Relaxed structures from a DFT study of the reaction HCl* → Cl* + H* on Mo(321) precovered with 9.0 Cl per nm²

They can include metastable forms and reference structures, such as a clean host or a free molecule. Learned potentials proposed many of the starting structures, and made any amorphous part.

A slab (Cl10Mo66), relaxed in rev-vdW-DF2 with the first 30 atoms held:
76
Lattice="9.9571 0 0 -1.9914 11.1768 0 0 0 25" pbc="T T F"
Mo 0 0 6
Mo 7.966 1.863 6
Mo 5.974 3.726 6
Mo 3.983 5.588 6
Mo 1.991 7.451 6
Mo 0 9.314 6
Mo 2.987 0.532 6.841
Mo 0.996 2.395 6.841
Mo 8.961 4.258 6.841
Mo 6.97 6.121 6.841
Mo 4.978 7.983 6.841
Mo 2.987 9.846 6.841
Mo 5.974 1.065 7.683
Mo 3.983 2.927 7.683
Mo 1.991 4.79 7.683
Mo 0 6.653 7.683
Mo 7.966 8.516 7.683
Mo 5.974 10.379 7.683
Mo 8.961 1.597 8.525
Mo 6.97 3.46 8.525
Mo 4.978 5.322 8.525
Mo 2.987 7.185 8.525
Mo 0.996 9.048 8.525
Mo -0.996 10.911 8.525
Mo 3.983 0.266 9.366
Mo 1.991 2.129 9.366
Mo 0 3.992 9.366
Mo 7.966 5.854 9.366
Mo 5.974 7.717 9.366
Mo 3.983 9.58 9.366
Mo 6.982 0.825 10.206
Mo 5 2.657 10.208
Mo 3.002 4.541 10.227
Mo 1.008 6.394 10.239
Mo -0.973 8.252 10.205
Mo 6.993 10.137 10.2
Mo 6.02 5.039 11.037
Mo 0.034 1.329 11.052
Mo 8.014 3.174 11.098
Mo 4.002 6.912 11.054
Mo 2.015 8.754 11.111
Mo 0.042 10.622 11.089
Mo 7.006 7.489 11.816
Mo 4.979 9.312 11.79
Mo 3.034 1.873 11.859
Mo 1.017 3.709 11.895
Mo -0.971 5.607 11.911
Mo 3.001 11.165 11.913
Mo 7.983 0.417 12.736
Mo 4.027 4.176 12.702
Mo 7.951 9.748 12.706
Mo 5.997 2.366 12.795
Mo 2.005 5.962 12.827
Mo -0.029 7.894 12.829
Mo 5.003 6.672 13.415
Mo 0.999 1.095 13.524
Mo 6.958 5 13.453
Mo 0.982 10.463 13.541
Mo 8.969 2.998 13.577
Mo 2.996 8.561 13.594
Mo 5.917 9.04 14.247
Mo 4.001 1.597 14.327
Mo 1.988 3.409 14.34
Mo 4.017 10.772 14.272
Mo -0.059 5.21 14.442
Mo 7.894 7.173 14.437
Cl 8.987 1 15.064
Cl 6.915 3.251 15.077
Cl 0.941 8.588 15.087
Cl 3.271 6.621 15.152
Cl 2.119 0.347 15.697
Cl 3.865 3.446 15.963
Cl 5.382 0.521 16.342
Cl 0.784 3.86 16.381
Cl -0.999 6.303 16.411
Cl 6.807 8.536 16.364
